Relaxed structures: InAs/Al0.4375Ga0.5625As0.0625Sb0.9375 on InP(001)

Each layer is strained to the substrate's lattice, and an alloy is one quasirandom cell.

A superlattice of the two layers (Al12As26Ga12In24Sb22), relaxed in r2SCAN:
96
Lattice="8.3226 0 0 0 8.3226 0 0 0 37.8384" pbc="T T T"
In 0 4.245 0.721
In 0 8.239 0.714
In 4.166 4.173 0.828
In 4.166 8.307 0.818
As 2.053 4.182 2.349
As 2.053 8.3 2.343
As 6.274 8.302 2.347
As 6.274 4.18 2.353
In 2.055 2.078 3.907
In 6.271 2.078 3.911
In 2.078 6.242 3.951
In 6.248 6.243 3.952
As 0.003 2.079 5.52
As 4.162 2.079 5.469
As 0.002 6.242 5.532
As 4.163 6.242 5.519
In 0.002 0.001 7.102
In 4.163 0.013 7.08
In 4.163 4.146 7.079
In 0.002 4.158 7.101
As 2.088 0.003 8.671
As 6.238 0.003 8.67
As 2.088 4.157 8.671
As 6.238 4.157 8.67
In 2.084 6.241 10.249
In 6.241 6.241 10.249
In 2.083 2.08 10.253
In 6.242 2.08 10.253
As 0.001 2.079 11.83
As 4.163 2.079 11.831
As 0.001 6.243 11.832
As 4.162 6.243 11.831
In 0.001 0.003 13.416
In 4.161 0 13.411
In 0.001 4.157 13.411
In 4.162 4.16 13.406
As 2.084 0.008 14.995
As 6.239 0.007 14.994
As 2.085 4.154 14.988
As 6.239 4.155 14.987
In 2.095 2.086 16.584
In 6.227 2.085 16.58
In 2.08 6.238 16.556
In 6.243 6.238 16.556
As 0 6.237 18.148
As 4.163 2.09 18.212
As 8.32 2.084 18.158
As 4.161 6.245 18.15
Ga 4.162 4.2 19.548
Ga 8.322 4.164 19.511
Al -0.001 8.319 19.488
Al 4.162 8.298 19.528
Sb 2.063 4.19 21.11
Sb 6.26 4.186 21.114
Sb 2.061 8.291 21.113
Sb 6.261 8.295 21.116
Al 2.079 2.079 22.66
Al 6.242 2.078 22.669
Ga 6.326 6.24 22.746
Al 1.967 6.242 22.764
Sb 4.164 6.244 24.248
As 8.307 6.237 24.241
Sb 0.001 2.089 24.255
Sb 4.158 2.08 24.262
Ga 8.315 4.261 25.74
Al 8.314 8.213 25.727
Ga 4.166 4.17 25.822
Ga 4.166 8.316 25.835
Sb 2.061 4.185 27.351
Sb 6.259 4.178 27.368
Sb 2.056 8.302 27.365
Sb 6.261 8.309 27.382
Al 2.069 2.088 28.94
Ga 6.254 2.089 28.946
Ga 2.082 6.236 28.957
Ga 6.239 6.237 28.963
Sb 4.168 2.092 30.548
Sb 8.317 2.086 30.543
Sb 0 6.24 30.529
Sb 4.16 6.243 30.53
Ga 4.166 4.191 32.136
Ga 8.32 4.168 32.113
Al 4.166 8.307 32.146
Al 8.32 8.32 32.127
Sb 2.067 4.187 33.705
Sb 6.259 4.185 33.716
Sb 2.069 8.293 33.73
Sb 6.257 8.292 33.742
Al 2.089 2.086 35.274
Al 6.237 2.084 35.286
Al 1.968 6.233 35.377
Ga 6.338 6.23 35.37
Sb 0.004 2.085 36.844
Sb 4.164 6.235 36.841
As 8.317 6.238 36.842
Sb 4.161 2.084 36.866
